Relaxed surfaces of PdSe (P42/m)

Miller indices refer to the conventional cell with roughly a = 6.8 Å, c = 7.0 Å. A slab's termination, or an adsorbate's site, needn't be the most stable one. Unless it was free, the lattice is the bulk crystal's, which may come from another functional.

A (111) slab (48 Pd and 48 Se atoms), relaxed in r2SCAN:
96
Lattice="9.723 0 0 0.2415 16.6989 0 0 0 26.1355" pbc="T T F"
Pd 9.185 3.686 7.633
Se 7.875 1.674 7.743
Se 3.698 10.539 7.977
Se 7.882 9.304 8.1
Se 2.807 0.934 8.174
Se 0.18 5.973 8.223
Se 5.046 14.373 8.173
Pd 6.483 3.503 8.534
Pd 2.549 5.539 8.604
Se 5 5.489 8.569
Pd 6.24 7.638 8.622
Pd 1.895 12.052 8.643
Se 9.874 13.815 8.558
Pd 7.42 13.867 8.552
Pd 1.386 15.969 8.622
Pd 0.275 8.386 8.989
Pd 5.186 16.695 9.019
Se 5.316 11.315 9.618
Se 0.348 2.922 9.743
Pd 7.77 11.07 9.801
Pd 8.762 0.853 9.895
Pd 2.767 2.725 9.881
Se 5.159 2.189 10.021
Se 2.319 7.511 9.999
Pd 4.093 9.207 10.008
Se 0.487 10.578 9.97
Se 7.245 15.821 9.957
Pd 4.008 13.323 10.141
Pd 8.797 4.976 10.237
Se 7.278 6.842 10.601
Se 2.476 15.17 10.569
Pd 0.41 13.999 11.043
Pd 5.206 5.683 11.054
Se 3.116 4.504 11.631
Se 8.056 12.806 11.621
Pd 1.509 6.365 12.047
Pd 6.472 14.704 12.01
Pd 2.465 0.293 12.157
Se 9.715 0.618 12.176
Se 7.863 3.811 12.218
Pd 7.471 8.638 12.211
Se 5.018 8.961 12.243
Se 3.132 12.156 12.173
Pd 6.194 2.009 12.287
Pd 1.467 10.362 12.264
Se 5.106 16.683 12.636
Se 0.146 8.345 12.652
Pd 0.242 2.897 13.068
Pd 5.224 11.247 13.068
Se 5.342 5.811 13.499
Se 0.579 14.149 13.484
Pd 4.012 3.786 13.848
Se 2.343 1.984 13.917
Pd 8.98 12.132 13.871
Se 5.43 13.533 13.892
Pd 2.976 13.856 13.924
Se 0.491 5.177 13.959
Pd 7.741 5.502 13.979
Se 7.315 10.338 13.963
Pd 3.975 7.79 14.125
Pd 8.939 16.129 14.088
Se 7.09 1.291 14.505
Se 2.391 9.687 14.515
Pd 5 0.112 15.081
Pd 0.314 8.495 15.093
Se 3.169 15.652 15.535
Se 7.972 7.324 15.566
Pd 1.409 0.819 15.898
Pd 6.44 9.171 15.994
Se 5.047 3.606 16.114
Pd 6.355 13.287 16.127
Se 8.129 14.983 16.136
Pd 1.444 4.942 16.241
Se 3.203 6.673 16.178
Se 0.237 11.916 16.165
Pd 7.44 3.07 16.255
Pd 2.678 11.424 16.334
Se 0.135 2.873 16.392
Se 5.132 11.179 16.517
Pd 5.261 5.799 17.117
Pd 0.45 14.107 17.146
Pd 7.657 0.256 17.531
Pd 9.061 6.525 17.513
Pd 8.552 10.442 17.492
Pd 4.207 14.856 17.514
Se 5.206 0.306 17.566
Pd 3.723 2.292 17.601
Pd 3.027 8.627 17.583
Se 0.573 8.679 17.577
Se 0.544 16.52 17.913
Se 7.399 4.861 17.962
Se 5.401 8.121 17.962
Se 2.565 13.19 18.035
Se 6.75 11.955 18.159
Se 2.331 4.121 18.392
Pd 1.021 2.109 18.502

A (111) slab (24 Pd and 24 Se atoms), relaxed in r2SCAN with the first 16 atoms held:
48
Lattice="9.6014 0 0 4.8007 8.4551 0 0 0 25.516" pbc="T T F"
Se 7.207 4.868 11.092
Se 5.349 0.325 11.548
Se 9.053 0.332 11.538
Pd 10.602 2.263 11.546
Pd 4.801 4.436 11.46
Pd 10.906 6.436 11.624
Se 11.996 4.245 11.995
Pd 7.201 1.641 12.448
Se 7.207 7.492 12.902
Se 9.053 2.956 13.348
Pd 8.297 5.3 13.272
Pd 3.8 1.018 13.35
Se 5.349 2.949 13.358
Pd 4.801 7.301 13.436
Se 11.996 6.869 13.805
Pd 12.002 4.505 14.424
Se 11.802 8.382 7.317
Se 10.169 2.943 7.525
Se 4.345 3.06 7.566
Pd 1.186 0.669 7.992
Pd 5.963 4.854 7.97
Se 7.21 6.961 7.978
Pd 9.6 7.59 8.011
Pd 12.006 4.35 8.396
Se 7.158 1.73 8.962
Pd 8.579 3.748 9.223
Pd 13.163 8.062 9.335
Se 4.185 5.667 9.379
Se 10.192 5.652 9.359
Pd 4.772 1.617 9.508
Se 2.428 1.173 9.946
Pd 7.216 7.26 10.464
Se 2.374 2.125 14.949
Pd 9.627 1.647 15.351
Se 5.404 6.08 15.515
Se 8.997 6.177 15.499
Pd 6.049 3.695 15.619
Pd 10.65 7.992 15.622
Se 7.206 1.537 15.815
Pd 7.203 7.434 16.496
Pd 3.623 2.62 16.903
Se 11.954 4.753 16.914
Pd 9.487 4.403 17.006
Pd 13.22 6.848 16.961
Se 4.277 0.354 17.348
Se 0.378 0.217 17.387
Se 7.201 4.087 17.772
Pd 8.303 1.958 17.919

A (100) slab (32 Pd and 32 Se atoms), relaxed in r2SCAN:
64
Lattice="6.7892 0 0 0 13.9201 0 0 0 27.8585" pbc="T T F"
Se 1.948 1.75 8.026
Pd 4.023 0.547 8.207
Pd 0.726 3.963 8.194
Se 2.346 12.598 8.285
Pd 0.044 13.913 8.32
Se 2.312 5.729 8.391
Se 5.711 2.194 8.689
Pd 3.522 3.665 8.793
Se 1.701 8.992 8.911
Pd 3.537 10.524 9.135
Se 5.517 11.989 9.128
Se 5.431 5.197 9.241
Se 5.245 8.769 9.197
Pd 1.939 0.122 10.246
Pd 1.818 7.023 10.402
Pd 0.075 10.307 10.357
Pd 6.589 3.514 10.663
Pd 4.982 13.766 10.687
Pd 4.918 7.036 10.849
Se 1.37 12.056 11.685
Se 1.301 1.928 11.766
Se 1.221 5.085 11.897
Se 1.339 8.859 11.979
Pd 3.12 3.513 12.167
Pd 3.208 10.481 12.168
Se 4.725 1.644 12.444
Se 4.768 12.32 12.61
Se 4.618 5.399 12.698
Se 4.682 8.598 12.73
Pd 3.471 0.049 13.845
Pd 0.008 1.774 13.844
Pd 0.09 12.188 13.835
Pd 6.7 5.228 14.024
Pd 3.319 7.009 14.013
Pd 6.781 8.735 14.014
Se 2.108 1.638 15.128
Se 2.021 5.36 15.249
Se 2.172 12.359 15.16
Se 2.064 8.605 15.414
Pd 3.581 3.521 15.691
Pd 3.669 10.473 15.691
Se 5.45 1.899 15.88
Se 5.569 12.045 15.961
Se 5.489 8.888 16.092
Se 5.42 5.096 16.173
Pd 1.871 0.076 17.009
Pd 1.808 6.806 17.172
Pd 0.2 10.474 17.196
Pd 4.972 0.063 17.456
Pd 6.714 3.347 17.501
Pd 4.851 7.082 17.613
Se 1.359 12.157 18.618
Se 1.544 1.809 18.661
Pd 3.252 3.564 18.724
Se 1.272 5.029 18.731
Se 5.088 2.032 18.948
Pd 3.267 10.625 19.066
Se 1.078 9.154 19.17
Pd 6.745 6.953 19.539
Se 4.477 12.689 19.468
Se 4.444 5.638 19.574
Pd 2.766 7.507 19.652
Pd 6.063 10.923 19.665
Se 4.841 8.71 19.833

A (110) slab (24 Pd and 24 Se atoms), relaxed in r2SCAN with the first 18 atoms held:
48
Lattice="6.96 0 0 0 9.6014 0 0 0 28.3785" pbc="T T F"
Pd 0 5.801 11.637
Pd 3.48 3.496 11.941
Se 1.886 7.195 12.393
Se 5.074 7.195 12.393
Pd 1.74 0 12.941
Pd 5.22 0 12.941
Se 1.886 2.406 13.49
Se 5.074 2.406 13.49
Pd 3.48 6.105 13.942
Pd 0 3.8 14.246
Pd 3.48 2.4 15.342
Se 1.594 5.349 15.336
Se 5.366 5.349 15.336
Pd 0 7.201 15.342
Se 1.594 9.053 15.348
Se 5.366 9.053 15.348
Pd 0 1.001 16.438
Pd 3.48 8.297 16.741
Se 2.288 2.48 7.382
Se 4.672 2.48 7.382
Pd 3.48 8.635 7.838
Pd 2.002 4.735 8.287
Pd 4.958 4.735 8.287
Se 1.803 7.112 8.642
Se 5.157 7.112 8.642
Pd 3.48 1.356 9.235
Pd 0 8.449 9.582
Se 1.583 0.516 10.545
Se 5.377 0.516 10.545
Pd 0 2.361 10.465
Pd 3.48 7.164 10.491
Se 1.581 4.213 10.603
Se 5.379 4.213 10.603
Se 1.893 2.373 17.196
Se 5.067 2.373 17.196
Pd 1.853 4.749 17.746
Pd 5.107 4.749 17.746
Se 1.835 7.269 18.358
Se 5.125 7.269 18.358
Pd 3.48 1.391 18.803
Pd 0 8.826 19.091
Pd 0 5.934 19.558
Pd 3.48 8.344 19.753
Se 1.576 4.212 20.134
Se 5.384 4.212 20.134
Pd 0 2.348 20.15
Se 1.721 0.519 20.341
Se 5.239 0.519 20.341

A (210) slab (32 Pd and 32 Se atoms), relaxed in r2SCAN with the first 23 atoms held:
64
Lattice="6.96 0 0 0 15.1812 0 0 0 26.188" pbc="T T F"
Pd 0 12.301 11.097
Pd 3.48 14.584 11.538
Pd 1.74 3.036 11.694
Pd 5.22 3.036 11.694
Pd 3.48 10.627 11.694
Pd 3.48 6.67 11.851
Pd 0 8.952 12.292
Se 1.594 13.426 12.621
Se 5.366 13.426 12.621
Se 1.886 5.146 12.975
Se 5.074 5.146 12.975
Pd 0 0 13.212
Se 1.886 10.036 13.449
Se 5.074 10.036 13.449
Se 1.594 1.755 13.804
Se 5.366 1.755 13.804
Pd 0 6.229 14.133
Pd 3.48 8.512 14.574
Pd 3.48 4.554 14.731
Pd 1.74 12.145 14.731
Pd 5.22 12.145 14.731
Pd 3.48 0.597 14.887
Pd 0 2.88 15.328
Se 2.297 7.167 7.214
Se 4.663 7.167 7.214
Se 1.734 13.857 7.483
Se 5.226 13.857 7.483
Pd 0 12.189 8.329
Pd 3.48 5.424 8.522
Pd 3.48 12.466 8.64
Pd 3.48 0.064 8.729
Pd 2.009 9.021 8.724
Pd 4.951 9.021 8.724
Pd 0 14.823 9.049
Pd 0 2.424 9.425
Se 1.614 4.282 9.565
Se 5.346 4.282 9.565
Se 1.816 11.138 9.865
Se 5.144 11.138 9.865
Pd 0 6.043 10.091
Se 1.793 0.862 10.301
Se 5.167 0.862 10.301
Se 1.582 7.774 10.773
Se 5.378 7.774 10.773
Se 1.579 7.412 15.635
Se 5.381 7.412 15.635
Se 1.791 14.315 16.11
Se 5.169 14.315 16.11
Pd 0 9.141 16.335
Se 1.84 4.023 16.479
Se 5.12 4.023 16.479
Se 1.611 10.907 16.862
Se 5.349 10.907 16.862
Pd 0 12.77 16.987
Pd 0 0.485 17.239
Pd 2.015 6.135 17.641
Pd 4.945 6.135 17.641
Pd 3.48 2.662 17.679
Pd 3.48 14.964 17.735
Pd 3.48 9.754 17.891
Se 1.791 1.216 18.779
Se 5.169 1.216 18.779
Se 2.299 7.984 19.161
Se 4.661 7.984 19.161

A (120) slab (32 Pd and 32 Se atoms), relaxed in r2SCAN with the first 28 atoms held:
64
Lattice="6.96 0 0 0 15.1812 0 0 0 25.8881" pbc="T T F"
Se 1.594 14.601 10.917
Se 5.366 14.601 10.917
Pd 3.48 8.127 11.122
Pd 3.48 0.981 11.193
Pd 3.48 4.554 11.157
Pd 1.74 12.145 11.157
Pd 5.22 12.145 11.157
Se 1.594 9.689 11.398
Se 5.366 9.689 11.398
Se 1.886 2.796 11.738
Se 5.074 2.796 11.738
Pd 0 6.037 12.139
Pd 0 0 12.676
Pd 0 9.144 13.212
Se 1.886 12.386 13.614
Se 5.074 12.386 13.614
Se 1.594 5.492 13.953
Se 5.366 5.492 13.953
Pd 1.74 3.036 14.194
Pd 5.22 3.036 14.194
Pd 3.48 7.054 14.229
Pd 3.48 10.627 14.194
Pd 3.48 14.2 14.158
Se 1.594 0.58 14.434
Se 5.366 0.58 14.434
Se 1.886 8.868 14.774
Se 5.074 8.868 14.774
Pd 0 12.109 15.175
Se 1.734 0.099 7.408
Se 5.226 0.099 7.408
Pd 0 13.082 7.746
Se 1.679 8.252 7.918
Se 5.281 8.252 7.918
Pd 3.48 13.626 8.075
Pd 3.48 1.756 8.258
Se 1.665 3.445 8.298
Se 5.295 3.445 8.298
Pd 1.999 5.884 8.373
Pd 4.961 5.884 8.373
Pd 3.48 9.825 8.373
Se 1.898 11.863 8.704
Se 5.062 11.863 8.704
Pd 0 0.11 9.179
Pd 0 8.99 9.595
Pd 0 2.958 10.076
Se 1.904 6.313 10.696
Se 5.056 6.313 10.696
Pd 0 6.14 15.77
Pd 0 0.032 16.225
Se 1.943 3.312 16.641
Se 5.017 3.312 16.641
Pd 3.48 5.302 17.004
Se 1.68 11.671 16.991
Se 5.28 11.671 16.991
Pd 1.905 9.184 17.129
Pd 5.055 9.184 17.129
Pd 3.48 13.36 17.223
Pd 3.48 1.557 17.365
Se 1.657 6.831 17.478
Se 5.303 6.831 17.478
Pd 0 2.305 17.658
Se 1.733 14.983 18.017
Se 5.227 14.983 18.017
Pd 0 13.051 18.054

A (101) slab (24 Pd and 24 Se atoms), relaxed in r2SCAN:
48
Lattice="6.7892 0 0 0 9.723 0 0 0 28.5526" pbc="T T F"
Se 4.743 4.645 7.373
Se 5.293 9.453 7.403
Pd 5.044 7.072 7.457
Pd 3.561 1.032 8.54
Pd 6.666 3.789 8.544
Se 1.31 7.724 9.163
Pd 0.027 0.077 9.323
Se 2.077 2.885 9.255
Pd 3.348 4.966 9.401
Se 5.459 2.061 9.611
Se 4.633 6.981 9.759
Pd 3.107 8.705 10.564
Pd 0.003 6.251 10.679
Se 1.261 0.35 11.416
Se 2.092 5.205 11.475
Pd 1.779 2.761 11.691
Pd 4.97 2.44 12.004
Se 5.461 4.838 12.249
Se 4.669 9.718 12.207
Pd 6.766 8.702 13.031
Pd 3.613 6.227 13.129
Se 1.313 3.049 14.096
Se 2.082 7.918 14.085
Pd 3.395 0.242 14.276
Pd 0 5.103 14.276
Se 4.707 2.288 14.468
Se 5.476 7.157 14.457
Pd 3.177 3.979 15.424
Pd 0.023 1.504 15.522
Se 2.12 0.488 16.345
Se 1.328 5.368 16.303
Pd 1.819 7.766 16.549
Pd 5.01 7.445 16.861
Se 5.528 0.133 17.136
Se 4.697 5.001 17.077
Pd 6.786 3.955 17.874
Pd 3.682 1.501 17.988
Se 2.156 3.225 18.794
Se 1.33 8.145 18.941
Pd 6.762 0.406 19.23
Pd 3.441 5.24 19.152
Se 4.712 7.321 19.298
Se 5.479 2.482 19.39
Pd 0.124 6.417 20.009
Pd 3.228 9.174 20.013
Se 1.496 0.753 21.15
Pd 1.745 3.134 21.095
Se 2.046 5.561 21.18

A (112) slab (32 Pd and 32 Se atoms), relaxed in r2SCAN with the first 26 atoms held:
64
Lattice="9.6014 0 0 0 11.8587 0 0 0 26.0229" pbc="T T F"
Se 7.207 3.62 10.811
Se 2.406 9.721 11.048
Pd 2.4 0.297 11.252
Pd 4.801 3.262 11.252
Pd 2.4 6.226 11.252
Pd 0 9.191 11.252
Se 2.394 2.732 11.455
Se 7.195 8.833 11.692
Pd 8.601 5.339 11.895
Pd 6.105 11.023 12.073
Se 0.548 7.157 12.545
Se 4.252 7.167 12.539
Se 5.349 1.399 12.782
Se 9.053 1.409 12.775
Pd 3.496 9.402 13.248
Pd 1.001 3.227 13.426
Se 2.406 11.592 13.629
Se 7.207 5.834 13.866
Pd 7.201 2.34 14.069
Pd 4.801 5.304 14.069
Pd 7.201 8.269 14.069
Pd 0 11.234 14.069
Se 7.195 10.704 14.273
Se 2.394 4.946 14.509
Pd 3.8 1.452 14.712
Pd 1.304 7.136 14.891
Se 9.125 9.121 7.063
Se 5.709 8.318 7.537
Se 2.25 7.861 7.817
Se 7.078 1.78 8.321
Pd 1.316 10.008 8.429
Pd 7.303 10.002 8.418
Pd 6.843 4.164 8.481
Pd 9.565 7.18 8.484
Se 7.137 6.623 8.678
Se 2.379 0.774 8.813
Pd 4.796 1.234 8.964
Pd 3.95 8.947 9.247
Pd 1.191 2.871 9.405
Se 5.435 10.894 9.721
Se 9.04 11.083 9.728
Se 0.557 5.229 9.942
Se 4.237 5.266 9.926
Pd 8.33 1.479 10.418
Pd 5.811 7.032 10.697
Se 5.349 3.277 15.438
Se 9.105 3.33 15.4
Se 0.646 9.416 15.607
Se 4.236 9.447 15.623
Pd 8.445 5.629 15.93
Pd 4.774 7.267 16.427
Pd 5.96 11.006 16.428
Se 7.215 7.696 16.51
Se 2.411 2.028 16.7
Pd 2.505 4.449 16.834
Pd 9.571 1.354 16.933
Pd 7.253 3.067 16.981
Pd 2.438 10.368 16.967
Se 2.473 6.862 17.054
Pd 8.483 9.678 17.229
Pd 4.766 1.608 17.382
Se 7.219 0.777 17.808
Se 0.491 11.217 18.222
Se 4.335 11.259 18.288

A (211) slab (32 Pd and 32 Se atoms), relaxed in r2SCAN with the first 22 atoms held:
64
Lattice="9.723 0 0 -0.2415 11.8563 0 0 0 25.0182" pbc="T T F"
Se 7.25 0.791 10.603
Pd 8.477 8.771 10.762
Pd 6.215 3.006 10.91
Se 0.433 4.728 11.038
Se 4.423 10.374 11.245
Se 5.3 5.177 11.67
Se 9.29 10.822 11.878
Pd 3.75 0.689 12.005
Pd 1.246 6.779 12.153
Se 2.715 2.904 12.312
Pd 0.271 2.907 12.706
Pd 7.353 5.783 12.849
Se 7.123 8.214 12.754
Pd 7.232 11.711 12.849
Se 7.582 3.352 12.945
Pd 4.712 8.66 12.993
Se 2.267 8.663 13.386
Pd 3.737 4.787 13.545
Pd 1.232 10.878 13.693
Se 5.415 0.744 13.821
Se 9.405 6.389 14.028
Se 0.559 1.193 14.453
Se 6.198 11.652 6.99
Se 6.978 4.38 7.255
Pd 7.156 1.98 7.836
Pd 4.741 5.017 7.864
Se 2.283 5.167 7.906
Pd 7.616 8.742 8.048
Se 5.197 8.633 8.128
Pd 8.343 11.444 8.13
Pd 4.489 0.787 8.263
Se 9.473 2.414 8.351
Pd 1.426 7.354 8.366
Se 0.125 9.513 8.712
Se 4.545 3.002 9.133
Pd 8.478 4.559 9.17
Pd 5.848 10.698 9.32
Se 7.522 6.829 9.521
Se 2.495 0.403 9.851
Pd 5.09 6.903 9.897
Pd 2.473 3.886 10.045
Pd 2.408 9.814 9.954
Pd -0.003 0.861 10.244
Se 2.729 7.441 10.302
Se 4.567 6.838 14.605
Pd 6.218 2.771 14.945
Pd 8.487 8.463 14.852
Se 7.39 10.765 15.191
Pd 4.937 10.644 15.51
Se 2.412 4.296 15.595
Pd 2.591 1.867 15.716
Pd -0.035 4.706 15.725
Pd 2.523 7.789 15.657
Se 2.539 11.274 15.812
Pd 8.347 1.157 15.981
Pd 0.058 10.778 16.15
Se 7.268 4.607 16.237
Pd 6.449 6.902 16.301
Se 0.385 8.489 16.678
Se 4.681 2.568 16.841
Pd 4.289 5.015 17.066
Se 8.924 3.052 17.326
Se 5.344 8.882 17.276
Se 3.572 7.27 17.784

A (312) slab (48 Pd and 48 Se atoms), relaxed in r2SCAN:
96
Lattice="11.8587 0 0 -3.6889 14.8057 0 0 0 26.5085" pbc="T T F"
Se 8.616 0.908 7.465
Se 1.103 4.234 8.302
Se -1.509 12.429 8.256
Se -3.324 14.27 8.479
Se 4.062 9.502 8.629
Pd 6.043 13.911 8.721
Se 3.508 14.147 8.708
Pd -0.054 14.313 8.747
Pd 1.123 1.796 8.774
Pd 3.057 5.555 8.809
Se 5.33 6.451 8.923
Pd 8.64 2.688 9.087
Se 4.743 1.6 9.207
Pd 6.421 10.218 9.292
Pd 4.044 11.814 9.436
Se 10.884 2.342 9.919
Pd 2.442 8.139 9.896
Se 8.768 9.583 9.921
Pd -1.035 10.982 10.206
Se 8.275 4.78 10.328
Pd -0.119 4.563 10.395
Pd 8.881 7.159 10.408
Se 6.55 12.293 10.382
Pd 6.75 0.947 10.516
Pd 5.834 4.604 10.476
Pd 5.067 8.204 10.584
Se 1.47 11.744 10.607
Se 3.459 4.363 10.833
Pd -3.105 13.366 10.799
Pd 2.969 1.984 10.916
Se 0.851 6.723 11.032
Se -0.8 14.367 11.023
Se 7.003 7.555 11.868
Se 8.606 0.125 11.986
Pd 10.907 1.065 12.028
Se 6.327 2.799 12.074
Pd 1.945 9.843 12.135
Pd 4.873 12.446 12.133
Se 4.387 10.004 12.233
Se -0.486 9.735 12.316
Pd 7.885 9.765 12.257
Pd 1.039 13.504 12.376
Pd 2.788 6.063 12.452
Pd 8.483 3.859 12.61
Pd -0.96 7.286 12.602
Se 1.252 2.021 12.681
Se -1.053 4.788 12.661
Se 8.824 11.987 12.828
Se 3.034 12.919 13.681
Se 4.742 5.312 13.847
Se 2.437 8.079 13.827
Pd 4.649 2.814 13.907
Pd 7.065 6.241 13.899
Pd 0.901 4.037 14.056
Pd -1.039 11.402 14.133
Se 4.175 0.365 14.192
Se 11.16 0.096 14.276
Pd 7.663 0.335 14.251
Pd 1.744 0.257 14.374
Se 9.221 7.302 14.434
Pd 6.986 12.46 14.376
Pd 4.641 9.035 14.48
Se 6.941 9.975 14.522
Se 8.545 2.545 14.64
Se 2.838 3.377 15.477
Se 0.8 10.539 15.485
Pd 0.72 8.116 15.592
Se 0.23 5.738 15.675
Pd 3.105 11.54 15.709
Pd 10.481 1.896 15.925
Se -1.47 13.162 15.901
Pd 9.714 5.496 16.033
Pd 8.797 9.153 15.993
Pd 6.667 2.941 16.101
Pd 3.808 5.537 16.114
Se 5.309 12.613 16.127
Se 7.273 5.32 16.181
Pd 1.035 13.924 16.302
Se 6.779 0.517 16.587
Pd 1.247 1.961 16.612
Se 4.664 7.758 16.589
Pd 7.814 13.092 17.072
Pd 5.437 14.688 17.216
Se -1.055 8.5 17.301
Pd 6.907 7.412 17.422
Se 10.217 3.649 17.586
Pd 0.632 4.545 17.699
Pd 2.566 8.304 17.734
Pd 0.054 10.593 17.761
Se 8.35 10.759 17.8
Pd 5.815 10.995 17.788
Se 11.486 0.598 17.88
Se 3.324 10.636 18.03
Se 2.586 5.866 18.206
Se 1.509 12.477 18.252
Se 6.931 9.192 19.044

A (201) slab (32 Pd and 32 Se atoms), relaxed in r2SCAN with the first 23 atoms held:
64
Lattice="6.7892 0 0 0 15.4875 0 0 0 26.2036" pbc="T T F"
Pd 5.024 10.929 10.866
Se 1.314 8.756 11.02
Se 2.089 1.271 11.155
Pd 0 4.843 11.436
Se 5.476 0.668 11.724
Se 4.7 8.678 11.845
Pd 0 14.151 12.199
Se 2.089 4.136 12.553
Se 1.314 12.146 12.673
Pd 0 7.971 12.961
Se 4.7 11.544 13.242
Se 5.476 4.059 13.378
Pd 1.765 1.885 13.531
Pd 3.395 9.535 13.724
Pd 3.18 13.437 13.664
Pd 3.609 5.634 13.785
Pd 5.024 1.697 13.917
Se 1.314 15.011 14.071
Se 2.089 7.527 14.206
Pd 0 11.099 14.487
Se 5.476 6.924 14.775
Se 4.7 14.934 14.896
Pd 0 4.919 15.25
Se 5.008 14.445 7.151
Se 5.403 6.905 7.371
Se 1.087 1.424 7.7
Pd 3.59 12.545 7.731
Pd 3.268 0.404 7.883
Pd 5.226 4.616 8.04
Pd 3.772 8.594 8.14
Se 2.289 10.486 8.161
Se 5.576 10.08 8.636
Pd 0.122 14.378 8.578
Se 4.64 2.256 8.705
Pd 1.036 3.687 8.835
Pd 6.788 7.99 9.077
Se 2.192 13.392 9.507
Se 1.276 5.961 9.588
Pd 6.718 1.464 9.851
Se 4.668 5.273 10.268
Se 5.524 13.271 10.321
Pd 1.897 11.132 10.495
Pd 3.312 3.268 10.551
Pd 3.172 7.191 10.583
Pd 3.662 14.859 10.73
Se 2.05 10.354 15.664
Se 1.38 2.917 15.753
Pd 6.747 14.203 15.991
Se 5.389 10.338 16.333
Se 4.706 2.29 16.362
Pd 1.471 8.082 16.578
Pd 3.465 0.233 16.827
Pd 3.197 4.33 16.854
Pd 3.601 11.936 16.861
Pd 5.313 7.958 16.992
Pd 0.059 1.405 17.173
Se 1.202 5.698 17.297
Se 1.964 13.788 17.306
Pd 5.956 4.074 17.649
Se 5.459 13.222 17.873
Se 4.557 5.919 18.1
Pd 6.507 11.067 18.272
Se 1.81 0.395 18.582
Se 0.301 8.76 18.635
